Relaxed point defects in Sc3Cu3Sb4 (I-43d)

Each is one defect in a periodic cell, named by the atoms that it adds and removes. Nearby atoms may have rearranged, and its site needn't be the most stable one. Unless it was free, the lattice is the bulk crystal's, which may come from another functional.

Sc in place of one Sb atom (Cu24Sb31Sc25, charge +1, atomic moments summing to 0.6 μB), relaxed in r2SCAN:
80
Lattice="-9.2829 -9.2829 0 -9.2829 0 -9.2829 0 -9.2829 -9.2829" pbc="T T T"
Sc -17.558 -17.48 -17.54
Sb -12.325 -10.852 -16.944
Sc -12.741 -13.917 -16.277
Cu -10.436 -9.172 -16.284
Sb -15.659 -15.647 -15.637
Cu -13.957 -11.628 -15.095
Sb -8.555 -9.985 -14.756
Sc -9.429 -6.965 -14.77
Sb -10.03 -13.205 -14.674
Cu -11.625 -15.099 -13.957
Sc -16.279 -12.804 -13.916
Sc -11.644 -10.475 -13.913
Cu -6.949 -8.169 -13.947
Sb -13.225 -13.236 -13.231
Sb -14.669 -10.023 -13.195
Sb -5.353 -10.035 -13.181
Cu -9.295 -11.591 -12.815
Sc -13.918 -16.287 -12.732
Sb -10.843 -16.97 -12.342
Sb -10.913 -7.699 -12.276
Sb -7.689 -6.254 -12.323
Cu -15.088 -13.947 -11.633
Sc -10.496 -13.921 -11.635
Cu -12.797 -9.311 -11.594
Sc -8.144 -9.28 -11.614
Cu -3.448 -9.298 -11.61
Sc -10.425 -4.61 -11.577
Sb -7.697 -12.277 -10.929
Sb -10.871 -10.878 -10.88
Sb -16.927 -12.319 -10.841
Cu -9.193 -16.27 -10.46
Sc -13.919 -11.644 -10.448
Sc -4.611 -11.57 -10.399
Cu -9.282 -6.955 -10.421
Sb -13.192 -14.684 -10.026
Sb -14.735 -8.57 -9.985
Sb -5.359 -8.559 -10.017
Sb -13.185 -5.341 -10.027
Sc -6.932 -14.746 -9.434
Cu -11.572 -12.802 -9.3
Cu -6.977 -10.434 -9.308
Sc -11.632 -8.108 -9.272
Sc -2.276 -8.133 -9.266
Sc -6.954 -5.788 -9.267
Cu -11.583 -3.444 -9.292
Cu -16.287 -10.414 -9.172
Sb -9.987 -14.746 -8.576
Sb -10.02 -5.346 -8.556
Sb -8.549 -8.548 -8.548
Cu -13.968 -6.954 -8.16
Sc -9.279 -11.605 -8.078
Cu -4.627 -6.987 -8.112
Sc -9.253 -2.223 -8.088
Sb -6.261 -12.333 -7.69
Sb -12.293 -10.906 -7.701
Sb -6.167 -3.1 -7.718
Cu -8.173 -13.971 -6.973
Cu -10.439 -9.267 -6.98
Sc -5.839 -9.29 -6.956
Sc -3.48 -4.674 -6.96
Cu -8.128 -4.628 -6.996
Sc -14.846 -9.444 -6.931
Sb -12.342 -7.687 -6.252
Sb -3.093 -7.712 -6.176
Sb -6.235 -6.217 -6.234
Sc -9.277 -6.954 -5.781
Cu -4.584 -2.369 -5.779
Sb -10.021 -13.191 -5.352
Sb -8.546 -10.006 -5.363
Sc -6.96 -3.499 -4.687
Sc -11.569 -10.41 -4.614
Cu -6.944 -8.113 -4.646
Cu -2.373 -5.791 -4.612
Sb -3.868 -3.885 -3.888
Cu -9.252 -11.6 -3.455
Sc -4.663 -6.961 -3.442
Sb -7.687 -6.189 -3.092
Cu -5.774 -4.576 -2.398
Sc -8.07 -9.277 -2.245
Sb -1.536 -1.55 -1.552

Sc in place of one Sb atom (Cu24Sb31Sc25, charge +3, atomic moments summing to 0.6 μB), relaxed in r2SCAN:
80
Lattice="-9.2829 -9.2829 0 -9.2829 0 -9.2829 0 -9.2829 -9.2829" pbc="T T T"
Sc -17.558 -17.487 -17.514
Sb -12.321 -10.869 -16.96
Sc -12.747 -13.915 -16.28
Cu -10.439 -9.217 -16.27
Sb -15.663 -15.641 -15.648
Cu -13.967 -11.628 -15.103
Sb -8.548 -9.983 -14.759
Sb -10.02 -13.22 -14.671
Sc -9.406 -6.963 -14.725
Cu -11.629 -15.095 -13.959
Cu -6.936 -8.172 -13.958
Sc -16.301 -12.83 -13.947
Sc -11.648 -10.522 -13.892
Sb -14.631 -9.962 -13.255
Sb -13.233 -13.238 -13.236
Sb -5.347 -10.037 -13.194
Cu -9.296 -11.594 -12.823
Sc -13.919 -16.289 -12.742
Sb -10.859 -16.971 -12.351
Sb -10.936 -7.706 -12.271
Sb -7.672 -6.268 -12.32
Cu -15.095 -13.944 -11.632
Sc -10.47 -13.93 -11.636
Cu -12.818 -9.31 -11.581
Sc -8.157 -9.286 -11.619
Cu -3.458 -9.302 -11.625
Sc -10.428 -4.62 -11.592
Sb -16.911 -12.279 -10.877
Sb -7.698 -12.277 -10.942
Sb -10.878 -10.879 -10.888
Cu -9.217 -16.297 -10.442
Sc -13.893 -11.65 -10.436
Sc -4.616 -11.576 -10.431
Cu -9.288 -6.964 -10.441
Sb -13.208 -14.68 -10.025
Sb -14.761 -8.558 -9.975
Sb -5.356 -8.574 -10.016
Sb -13.197 -5.329 -10.04
Sc -6.936 -14.746 -9.437
Cu -11.577 -12.809 -9.307
Cu -6.979 -10.448 -9.316
Sc -2.285 -8.16 -9.313
Sc -11.638 -8.098 -9.277
Sc -6.952 -5.838 -9.262
Cu -11.587 -3.452 -9.309
Cu -16.277 -10.424 -9.184
Sb -10 -14.744 -8.59
Sb -8.556 -8.561 -8.567
Sb -10.002 -5.338 -8.588
Cu -13.967 -6.934 -8.172
Sc -9.285 -11.606 -8.099
Cu -4.619 -7.002 -8.113
Sc -9.295 -2.297 -8.06
Sb -6.272 -12.346 -7.692
Sb -12.287 -10.916 -7.705
Sb -6.199 -3.078 -7.707
Cu -8.195 -13.987 -6.989
Cu -10.441 -9.269 -6.991
Sc -5.871 -9.3 -6.987
Sc -3.485 -4.679 -6.961
Cu -8.126 -4.647 -6.998
Sc -14.774 -9.409 -6.914
Sb -12.324 -7.667 -6.273
Sb -3.031 -7.704 -6.221
Sb -6.236 -6.222 -6.244
Sc -9.283 -6.961 -5.786
Cu -4.588 -2.374 -5.789
Sb -10.027 -13.205 -5.357
Sb -8.557 -10.006 -5.38
Cu -6.966 -8.106 -4.66
Sc -6.959 -3.492 -4.69
Sc -11.564 -10.415 -4.622
Cu -2.382 -5.807 -4.621
Sb -3.874 -3.898 -3.903
Cu -9.253 -11.605 -3.474
Sc -4.684 -6.938 -3.431
Sb -7.703 -6.208 -3.079
Cu -5.791 -4.584 -2.413
Sc -8.138 -9.263 -2.277
Sb -1.547 -1.559 -1.572

Sc in place of one Sb atom (Cu24Sb31Sc25, charge -1, atomic moments summing to 0.7 μB), relaxed in r2SCAN:
80
Lattice="-9.2829 -9.2829 0 -9.2829 0 -9.2829 0 -9.2829 -9.2829" pbc="T T T"
Sc -17.487 -17.555 -17.546
Sb -12.334 -10.842 -16.951
Sc -12.745 -13.918 -16.278
Cu -10.44 -9.172 -16.274
Sb -15.664 -15.638 -15.632
Cu -13.953 -11.628 -15.101
Sc -9.443 -6.965 -14.816
Sb -10.037 -13.196 -14.68
Sb -8.56 -9.989 -14.744
Cu -11.629 -15.098 -13.961
Sc -16.283 -12.787 -13.922
Sc -11.635 -10.475 -13.919
Cu -6.96 -8.16 -13.943
Sb -13.229 -13.234 -13.238
Sb -14.669 -10.043 -13.194
Sb -5.36 -10.028 -13.17
Cu -9.291 -11.594 -12.808
Sc -13.925 -16.288 -12.733
Sb -10.844 -16.949 -12.339
Sb -10.907 -7.702 -12.288
Sb -7.706 -6.248 -12.332
Cu -15.091 -13.956 -11.646
Sc -10.499 -13.931 -11.634
Cu -12.793 -9.312 -11.601
Sc -8.124 -9.282 -11.62
Cu -3.44 -9.287 -11.602
Sc -10.432 -4.609 -11.578
Sb -16.936 -12.35 -10.859
Sb -7.694 -12.281 -10.919
Sb -10.867 -10.875 -10.877
Cu -9.188 -16.278 -10.453
Sc -13.925 -11.644 -10.477
Sc -4.616 -11.567 -10.392
Cu -9.287 -6.962 -10.422
Sb -13.184 -14.673 -10.042
Sb -14.736 -8.58 -9.992
Sb -5.347 -8.541 -10.02
Sb -13.192 -5.352 -10.022
Sc -6.977 -14.802 -9.421
Cu -11.568 -12.794 -9.301
Cu -6.967 -10.423 -9.305
Sc -11.637 -8.125 -9.272
Sc -6.952 -5.78 -9.273
Cu -11.589 -3.444 -9.29
Cu -16.272 -10.474 -9.212
Sc -2.197 -8.099 -9.245
Sb -9.985 -14.738 -8.572
Sb -10.024 -5.352 -8.553
Sb -8.543 -8.544 -8.549
Cu -13.974 -6.961 -8.157
Sc -9.277 -11.613 -8.093
Cu -4.611 -6.965 -8.13
Sc -9.254 -2.209 -8.082
Sb -6.252 -12.328 -7.698
Sb -12.3 -10.899 -7.699
Sb -6.164 -3.113 -7.71
Cu -8.174 -13.944 -6.964
Cu -10.429 -9.27 -6.98
Sc -5.804 -9.273 -6.956
Sc -3.47 -4.658 -6.964
Cu -8.131 -4.637 -6.993
Sc -14.88 -9.415 -6.941
Sb -12.34 -7.691 -6.255
Sb -3.112 -7.703 -6.168
Sb -6.225 -6.228 -6.235
Sc -9.274 -6.958 -5.756
Cu -4.594 -2.362 -5.774
Sb -10.035 -13.178 -5.356
Sb -8.543 -10.011 -5.355
Sc -6.962 -3.527 -4.673
Sc -11.58 -10.388 -4.616
Cu -6.943 -8.125 -4.634
Cu -2.375 -5.782 -4.604
Sb -3.882 -3.879 -3.878
Cu -9.272 -11.594 -3.448
Sc -4.671 -6.966 -3.446
Sb -7.697 -6.175 -3.102
Cu -5.777 -4.579 -2.379
Sc -8.074 -9.272 -2.195
Sb -1.538 -1.542 -1.542

Sc in place of one Cu atom (Cu23Sb32Sc25, charge +2), loosely relaxed in r2SCAN:
80
Lattice="-9.2829 -9.2829 0 -9.2829 0 -9.2829 0 -9.2829 -9.2829" pbc="T T T"
Sb -17.824 -17.828 -17.86
Sb -12.349 -10.849 -16.988
Cu -10.433 -9.273 -16.289
Sc -12.868 -13.839 -16.238
Sb -15.571 -15.479 -15.528
Cu -13.926 -11.563 -15.069
Sc -9.301 -6.968 -15.074
Sb -10.052 -13.115 -14.682
Sb -8.535 -10.004 -14.688
Cu -6.946 -8.11 -13.963
Cu -11.621 -15.007 -13.907
Sc -16.221 -12.861 -13.905
Sc -11.592 -10.378 -13.927
Sb -13.203 -13.146 -13.174
Sb -14.598 -9.989 -13.16
Sb -5.378 -10.014 -13.214
Sc -13.93 -16.233 -12.753
Cu -9.283 -11.578 -12.788
Sb -7.689 -6.23 -12.36
Sb -10.835 -7.698 -12.344
Cu -15.067 -13.951 -11.616
Sc -10.456 -13.937 -11.632
Cu -12.71 -9.283 -11.583
Sc -8.077 -9.263 -11.637
Cu -3.469 -9.322 -11.626
Sc -10.478 -4.674 -11.587
Sb -7.684 -12.307 -10.907
Sb -10.843 -10.878 -10.888
Sb -16.936 -12.382 -10.825
Cu -9.326 -16.308 -10.512
Sc -13.912 -11.621 -10.475
Cu -9.254 -6.93 -10.456
Sc -4.619 -11.587 -10.394
Sb -13.18 -14.696 -10.048
Sb -14.632 -8.567 -10
Sb -5.366 -8.553 -10.048
Sb -13.224 -5.325 -10.022
Cu -11.617 -12.796 -9.353
Sc -11.663 -7.946 -9.354
Sc -7.033 -15.042 -9.295
Cu -16.226 -10.454 -9.28
Cu -6.943 -10.422 -9.314
Sc -2.322 -8.143 -9.306
Sc -6.95 -5.763 -9.309
Cu -11.59 -3.484 -9.265
Sb -10.048 -14.696 -8.593
Sb -8.633 -8.58 -8.603
Sb -10.011 -5.362 -8.547
Sc -9.256 -11.717 -8.329
Cu -4.64 -6.99 -8.154
Cu -14.029 -6.887 -8.164
Sc -9.277 -2.305 -8.127
Sb -6.252 -12.312 -7.689
Sb -12.299 -10.929 -7.71
Sb -6.209 -3.061 -7.71
Cu -8.176 -13.917 -6.993
Sc -15.111 -9.271 -6.967
Sc -5.771 -9.282 -6.96
Sc -3.516 -4.686 -6.997
Cu -8.117 -4.597 -6.986
Sc -10.427 -9.246 -6.613
Sb -12.432 -7.449 -6.282
Sb -6.225 -6.233 -6.275
Sb -3.055 -7.713 -6.248
Cu -4.674 -2.349 -5.819
Sc -9.157 -6.659 -5.638
Sb -10.031 -13.222 -5.361
Sb -8.332 -10.239 -5.236
Cu -6.911 -8.118 -4.65
Cu -2.336 -5.837 -4.667
Sc -7.003 -3.465 -4.651
Sc -11.739 -10.882 -4.364
Sb -3.973 -4.005 -3.943
Cu -9.254 -11.719 -3.389
Sc -4.621 -6.982 -3.396
Sb -10.876 -7.77 -3.199
Sb -7.68 -6.244 -3.042
Sc -7.978 -9.327 -2.292
Cu -5.829 -4.623 -2.33
Sb -1.548 -1.6 -1.53

Sc in place of one Cu atom (Cu23Sb32Sc25, charge +1, atomic moments summing to 0.7 μB), loosely relaxed in r2SCAN:
80
Lattice="-9.2829 -9.2829 0 -9.2829 0 -9.2829 0 -9.2829 -9.2829" pbc="T T T"
Sb -17.823 -17.826 -17.86
Sb -12.345 -10.851 -16.993
Cu -10.433 -9.275 -16.291
Sc -12.864 -13.842 -16.25
Sb -15.578 -15.477 -15.531
Cu -13.913 -11.569 -15.069
Sc -9.302 -6.964 -15.076
Sb -10.05 -13.113 -14.679
Sb -8.535 -10.006 -14.689
Cu -6.949 -8.11 -13.963
Cu -11.62 -15.003 -13.908
Sc -16.21 -12.852 -13.911
Sc -11.588 -10.38 -13.923
Sb -13.198 -13.147 -13.167
Sb -14.593 -9.994 -13.154
Sb -5.381 -10.017 -13.21
Sc -13.929 -16.239 -12.754
Cu -9.281 -11.575 -12.783
Sb -7.691 -6.232 -12.358
Sb -10.836 -7.699 -12.339
Cu -15.067 -13.955 -11.614
Sc -10.458 -13.937 -11.627
Cu -12.708 -9.282 -11.578
Sc -8.062 -9.265 -11.626
Cu -3.462 -9.317 -11.636
Sc -10.481 -4.667 -11.595
Sb -7.693 -12.317 -10.902
Sb -10.846 -10.882 -10.878
Sb -16.936 -12.384 -10.829
Cu -9.325 -16.3 -10.507
Sc -13.908 -11.622 -10.468
Cu -9.251 -6.938 -10.454
Sc -4.619 -11.594 -10.409
Sb -13.179 -14.704 -10.046
Sb -14.633 -8.563 -10.003
Sb -5.366 -8.557 -10.048
Sb -13.222 -5.332 -10.023
Sc -7.034 -15.03 -9.299
Cu -11.622 -12.799 -9.345
Cu -16.226 -10.45 -9.29
Cu -6.945 -10.426 -9.314
Sc -2.319 -8.137 -9.311
Sc -11.662 -7.948 -9.337
Sc -6.954 -5.769 -9.302
Cu -11.591 -3.481 -9.279
Sb -10.047 -14.691 -8.588
Sb -8.632 -8.586 -8.585
Sb -10.014 -5.367 -8.555
Sc -9.266 -11.676 -8.302
Cu -4.641 -6.994 -8.151
Cu -14.041 -6.882 -8.168
Sc -9.276 -2.306 -8.145
Sb -6.237 -12.324 -7.701
Sb -12.329 -10.945 -7.704
Sb -6.217 -3.06 -7.712
Cu -8.176 -13.907 -6.997
Sc -15.11 -9.274 -6.962
Sc -3.522 -4.67 -6.989
Cu -8.123 -4.602 -6.988
Sc -5.765 -9.293 -6.949
Sc -10.472 -9.256 -6.556
Sb -12.477 -7.437 -6.268
Sb -6.223 -6.236 -6.269
Sb -3.057 -7.717 -6.25
Cu -4.681 -2.356 -5.813
Sc -9.154 -6.666 -5.617
Sb -10.024 -13.225 -5.361
Sb -8.296 -10.234 -5.267
Cu -2.337 -5.838 -4.668
Sc -6.994 -3.471 -4.652
Cu -6.898 -8.12 -4.648
Sc -11.709 -10.85 -4.434
Sb -3.974 -4.005 -3.933
Cu -9.241 -11.704 -3.406
Sc -4.617 -6.981 -3.406
Sb -10.867 -7.763 -3.201
Sb -7.678 -6.252 -3.04
Sc -7.999 -9.329 -2.306
Cu -5.832 -4.628 -2.329
Sb -1.548 -1.599 -1.547

Cu in place of one Sb atom (Cu25Sb31Sc24, charge +2), relaxed in r2SCAN:
80
Lattice="-9.2829 -9.2829 0 -9.2829 0 -9.2829 0 -9.2829 -9.2829" pbc="T T T"
Cu -18.052 -18.012 -18.056
Sb -12.307 -10.864 -16.953
Cu -10.395 -9.248 -16.282
Sc -12.789 -13.917 -16.245
Sb -15.583 -15.566 -15.575
Cu -13.945 -11.593 -15.082
Sc -9.313 -6.962 -14.976
Sb -8.52 -9.966 -14.727
Sb -10.001 -13.206 -14.634
Cu -11.625 -15.076 -13.948
Sc -16.275 -12.777 -13.933
Sc -11.614 -10.442 -13.888
Cu -6.928 -8.128 -13.921
Sb -13.205 -13.197 -13.208
Sb -14.635 -9.97 -13.205
Sb -5.35 -10.012 -13.177
Cu -9.27 -11.569 -12.791
Sc -13.922 -16.255 -12.722
Sb -10.859 -16.974 -12.35
Sb -10.893 -7.686 -12.293
Sb -7.682 -6.233 -12.328
Cu -15.085 -13.918 -11.62
Sc -10.447 -13.912 -11.589
Cu -12.791 -9.274 -11.564
Sc -8.153 -9.271 -11.595
Cu -3.454 -9.297 -11.613
Sc -10.417 -4.626 -11.579
Sb -16.948 -12.301 -10.853
Sb -7.691 -12.307 -10.892
Sb -10.868 -10.86 -10.864
Sc -13.885 -11.606 -10.468
Cu -9.258 -16.289 -10.434
Sc -4.623 -11.585 -10.408
Cu -9.265 -6.946 -10.433
Sb -13.196 -14.639 -10.001
Sb -5.345 -8.558 -10.002
Sb -14.756 -8.529 -9.964
Sb -13.182 -5.342 -10.012
Sc -6.966 -15.019 -9.33
Cu -11.561 -12.78 -9.274
Cu -6.968 -10.436 -9.308
Sc -11.613 -8.074 -9.266
Sc -2.299 -8.139 -9.3
Sc -6.944 -5.803 -9.26
Cu -11.576 -3.46 -9.284
Cu -16.278 -10.412 -9.247
Sb -9.981 -14.742 -8.554
Sb -8.543 -8.548 -8.553
Sb -9.996 -5.349 -8.552
Sc -9.264 -11.589 -8.077
Cu -4.604 -6.975 -8.105
Cu -13.933 -6.945 -8.133
Sc -9.314 -2.317 -8.01
Sb -6.243 -12.336 -7.696
Sb -12.313 -10.882 -7.699
Sb -6.235 -3.013 -7.689
Cu -8.15 -13.939 -6.977
Cu -10.433 -9.263 -6.981
Sc -5.826 -9.29 -6.966
Cu -8.108 -4.655 -6.96
Sc -14.981 -9.32 -6.913
Sc -3.432 -4.662 -6.928
Sb -12.326 -7.684 -6.241
Sb -2.991 -7.693 -6.23
Sb -6.205 -6.211 -6.233
Sc -9.28 -6.963 -5.761
Cu -4.603 -2.333 -5.791
Sb -10.013 -13.184 -5.354
Sb -8.535 -9.999 -5.372
Cu -6.938 -8.093 -4.657
Sc -11.572 -10.421 -4.628
Cu -2.332 -5.8 -4.618
Sc -6.948 -3.459 -4.649
Sb -3.89 -3.904 -3.891
Cu -9.256 -11.594 -3.464
Sc -4.652 -6.934 -3.403
Sb -7.691 -6.226 -3.039
Sc -8.1 -9.271 -2.311
Cu -5.799 -4.61 -2.34
Sb -1.558 -1.569 -1.569

Cu in place of one Sb atom (Cu25Sb31Sc24, charge -2), relaxed in r2SCAN:
80
Lattice="-9.2829 -9.2829 0 -9.2829 0 -9.2829 0 -9.2829 -9.2829" pbc="T T T"
Cu -18.05 -18.082 -18.075
Sb -12.338 -10.859 -16.954
Sc -12.745 -13.928 -16.269
Cu -10.43 -9.211 -16.29
Sb -15.599 -15.599 -15.605
Cu -13.947 -11.623 -15.091
Sc -9.372 -6.996 -15.092
Sb -10.024 -13.187 -14.652
Sb -8.559 -9.985 -14.718
Cu -11.625 -15.088 -13.956
Sc -16.268 -12.792 -13.927
Sc -11.6 -10.455 -13.932
Cu -6.968 -8.132 -13.944
Sb -13.214 -13.217 -13.227
Sb -14.643 -10.023 -13.193
Sb -5.367 -10.01 -13.188
Cu -9.262 -11.586 -12.779
Sc -13.927 -16.27 -12.732
Sb -7.705 -6.223 -12.35
Sb -10.865 -16.953 -12.343
Sb -10.856 -7.691 -12.339
Cu -15.08 -13.938 -11.641
Sc -10.494 -13.93 -11.607
Cu -12.759 -9.278 -11.615
Sc -8.103 -9.276 -11.614
Cu -3.451 -9.295 -11.594
Sc -10.422 -4.615 -11.585
Sb -16.938 -12.339 -10.869
Sb -7.7 -12.336 -10.872
Sb -10.862 -10.869 -10.875
Sc -13.925 -11.6 -10.469
Cu -9.244 -16.287 -10.438
Sc -4.622 -11.581 -10.364
Cu -9.272 -6.954 -10.436
Sb -13.181 -14.645 -10.027
Sb -14.705 -8.569 -9.995
Sb -5.356 -8.542 -10.016
Sb -13.183 -5.367 -10.012
Sc -7.009 -15.127 -9.365
Cu -11.567 -12.765 -9.283
Cu -6.969 -10.438 -9.306
Sc -11.611 -8.135 -9.287
Sc -6.953 -5.757 -9.275
Cu -11.573 -3.454 -9.287
Cu -16.276 -10.449 -9.245
Sc -2.189 -8.078 -9.235
Sb -9.995 -14.719 -8.566
Sb -8.536 -8.54 -8.552
Sb -10.015 -5.359 -8.549
Sc -9.279 -11.606 -8.092
Cu -13.929 -6.993 -8.138
Cu -4.622 -6.949 -8.13
Sc -9.24 -2.173 -8.039
Sb -6.232 -12.347 -7.709
Sb -12.334 -10.858 -7.705
Sb -6.187 -3.094 -7.702
Cu -8.14 -13.941 -6.996
Sc -15.155 -9.37 -7.005
Cu -10.429 -9.265 -6.983
Sc -5.797 -9.276 -6.96
Cu -8.133 -4.64 -6.974
Sc -3.449 -4.637 -6.959
Sb -12.341 -7.702 -6.234
Sb -3.089 -7.694 -6.196
Sb -6.221 -6.219 -6.226
Cu -4.61 -2.318 -5.792
Sc -9.277 -6.958 -5.742
Sb -10.013 -13.176 -5.37
Sb -8.537 -10.003 -5.361
Sc -11.581 -10.376 -4.623
Cu -6.931 -8.121 -4.64
Cu -2.333 -5.783 -4.636
Sc -6.953 -3.493 -4.649
Sb -3.891 -3.885 -3.885
Cu -9.265 -11.577 -3.457
Sc -4.642 -6.955 -3.438
Sb -7.703 -6.201 -3.079
Cu -5.792 -4.61 -2.33
Sc -8.03 -9.242 -2.171
Sb -1.545 -1.554 -1.55

Cu in place of one Sb atom (Cu25Sb31Sc24, charge +1, atomic moments summing to 0.6 μB), relaxed in r2SCAN:
80
Lattice="-9.2829 -9.2829 0 -9.2829 0 -9.2829 0 -9.2829 -9.2829" pbc="T T T"
Cu -18.038 -18.012 -18.076
Sb -12.313 -10.855 -16.96
Cu -10.379 -9.244 -16.284
Sc -12.783 -13.915 -16.249
Sb -15.583 -15.57 -15.577
Cu -13.943 -11.59 -15.082
Sc -9.314 -6.965 -14.985
Sb -8.521 -9.976 -14.701
Sb -10.01 -13.192 -14.641
Cu -11.629 -15.076 -13.952
Sc -16.275 -12.783 -13.931
Sc -11.608 -10.431 -13.897
Cu -6.926 -8.128 -13.92
Sb -13.209 -13.193 -13.21
Sb -14.643 -9.984 -13.201
Sb -5.349 -10.015 -13.174
Cu -9.274 -11.573 -12.777
Sc -13.919 -16.256 -12.719
Sb -10.862 -16.961 -12.348
Sb -10.89 -7.688 -12.296
Sb -7.687 -6.23 -12.332
Cu -15.085 -13.922 -11.622
Sc -10.472 -13.914 -11.594
Cu -12.793 -9.276 -11.568
Sc -8.13 -9.278 -11.598
Cu -3.45 -9.292 -11.606
Sc -10.421 -4.62 -11.583
Sb -16.953 -12.311 -10.853
Sb -7.7 -12.322 -10.879
Sb -10.869 -10.859 -10.857
Sc -13.89 -11.609 -10.462
Cu -9.255 -16.281 -10.441
Sc -4.623 -11.583 -10.401
Cu -9.266 -6.948 -10.434
Sb -13.192 -14.641 -10.004
Sb -14.765 -8.533 -9.968
Sb -5.349 -8.547 -10.009
Sb -13.181 -5.346 -10.011
Sc -6.988 -15.036 -9.35
Cu -11.561 -12.779 -9.269
Cu -6.965 -10.437 -9.307
Sc -11.612 -8.086 -9.265
Sc -2.26 -8.145 -9.282
Sc -6.943 -5.802 -9.261
Cu -11.572 -3.46 -9.28
Cu -16.276 -10.428 -9.244
Sb -8.537 -8.543 -8.552
Sb -9.991 -14.749 -8.545
Sb -9.994 -5.352 -8.548
Sc -9.267 -11.595 -8.086
Cu -4.597 -6.974 -8.11
Cu -13.939 -6.948 -8.141
Sc -9.299 -2.298 -7.997
Sb -6.236 -12.337 -7.696
Sb -12.326 -10.87 -7.701
Sb -6.227 -3.026 -7.685
Cu -8.146 -13.94 -6.983
Cu -10.43 -9.262 -6.982
Sc -5.818 -9.279 -6.97
Cu -8.105 -4.659 -6.954
Sc -15.001 -9.317 -6.926
Sc -3.429 -4.659 -6.933
Sb -12.333 -7.685 -6.248
Sb -3.002 -7.701 -6.221
Sb -6.196 -6.217 -6.225
Sc -9.28 -6.962 -5.754
Cu -4.604 -2.332 -5.789
Sb -10.015 -13.179 -5.363
Sb -8.533 -10.001 -5.368
Cu -6.938 -8.099 -4.653
Sc -11.575 -10.404 -4.63
Cu -2.329 -5.797 -4.621
Sc -6.951 -3.463 -4.642
Sb -3.888 -3.899 -3.889
Cu -9.261 -11.589 -3.464
Sc -4.652 -6.936 -3.416
Sb -7.705 -6.206 -3.06
Sc -8.093 -9.263 -2.289
Cu -5.797 -4.61 -2.339
Sb -1.555 -1.565 -1.563

Cu in place of one Sb atom (Cu25Sb31Sc24, charge -1, atomic moments summing to 0.6 μB), relaxed in r2SCAN:
80
Lattice="-9.2829 -9.2829 0 -9.2829 0 -9.2829 0 -9.2829 -9.2829" pbc="T T T"
Cu -18.076 -18.102 -18.05
Sb -12.337 -10.869 -16.949
Sc -12.75 -13.934 -16.263
Cu -10.456 -9.21 -16.286
Sb -15.59 -15.591 -15.601
Cu -13.952 -11.628 -15.089
Sc -9.371 -6.991 -15.072
Sb -8.552 -9.975 -14.752
Sb -10.019 -13.19 -14.652
Cu -11.614 -15.09 -13.953
Cu -6.963 -8.133 -13.951
Sc -16.263 -12.8 -13.924
Sc -11.613 -10.461 -13.925
Sb -13.202 -13.218 -13.221
Sb -14.645 -10.017 -13.189
Sb -5.371 -10.013 -13.189
Cu -9.261 -11.576 -12.795
Sc -13.924 -16.27 -12.746
Sb -10.855 -16.969 -12.338
Sb -10.858 -7.69 -12.334
Sb -7.696 -6.229 -12.349
Cu -15.071 -13.94 -11.638
Sc -10.463 -13.929 -11.602
Cu -12.76 -9.279 -11.606
Sc -8.118 -9.271 -11.613
Cu -3.455 -9.301 -11.6
Sc -10.418 -4.621 -11.582
Sb -16.929 -12.337 -10.868
Sb -7.692 -12.322 -10.887
Sb -10.859 -10.871 -10.88
Sc -13.921 -11.599 -10.461
Cu -9.246 -16.29 -10.422
Sc -4.621 -11.583 -10.371
Cu -9.266 -6.951 -10.435
Sb -13.179 -14.653 -10.021
Sb -14.703 -8.56 -9.995
Sb -5.357 -8.545 -10.014
Sb -13.178 -5.363 -10.018
Sc -6.975 -15.061 -9.342
Cu -11.563 -12.771 -9.287
Cu -16.282 -10.428 -9.253
Cu -6.972 -10.435 -9.307
Sc -11.609 -8.123 -9.288
Sc -6.957 -5.747 -9.276
Cu -11.575 -3.457 -9.288
Sc -2.256 -8.076 -9.248
Sb -9.992 -14.725 -8.559
Sb -8.538 -8.54 -8.55
Sb -10.019 -5.362 -8.547
Sc -9.276 -11.601 -8.084
Cu -13.923 -6.985 -8.139
Cu -4.641 -6.949 -8.118
Sc -9.256 -2.195 -8.069
Sb -6.243 -12.346 -7.708
Sb -12.325 -10.868 -7.707
Sb -6.197 -3.075 -7.712
Cu -8.145 -13.944 -6.986
Sc -15.122 -9.364 -6.999
Cu -10.431 -9.266 -6.982
Sc -5.813 -9.286 -6.958
Cu -8.135 -4.628 -6.982
Sc -3.449 -4.645 -6.954
Sb -12.336 -7.703 -6.23
Sb -3.088 -7.69 -6.197
Sb -6.234 -6.206 -6.229
Sc -9.278 -6.955 -5.757
Cu -4.61 -2.318 -5.798
Sb -10.014 -13.176 -5.364
Sb -8.533 -10.004 -5.365
Sc -6.95 -3.485 -4.655
Sc -11.581 -10.398 -4.624
Cu -6.931 -8.113 -4.645
Cu -2.337 -5.785 -4.631
Sb -3.891 -3.884 -3.89
Cu -9.255 -11.585 -3.459
Sc -4.639 -6.957 -3.429
Sb -7.689 -6.222 -3.055
Cu -5.79 -4.611 -2.338
Sc -8.031 -9.262 -2.207
Sb -1.545 -1.561 -1.556
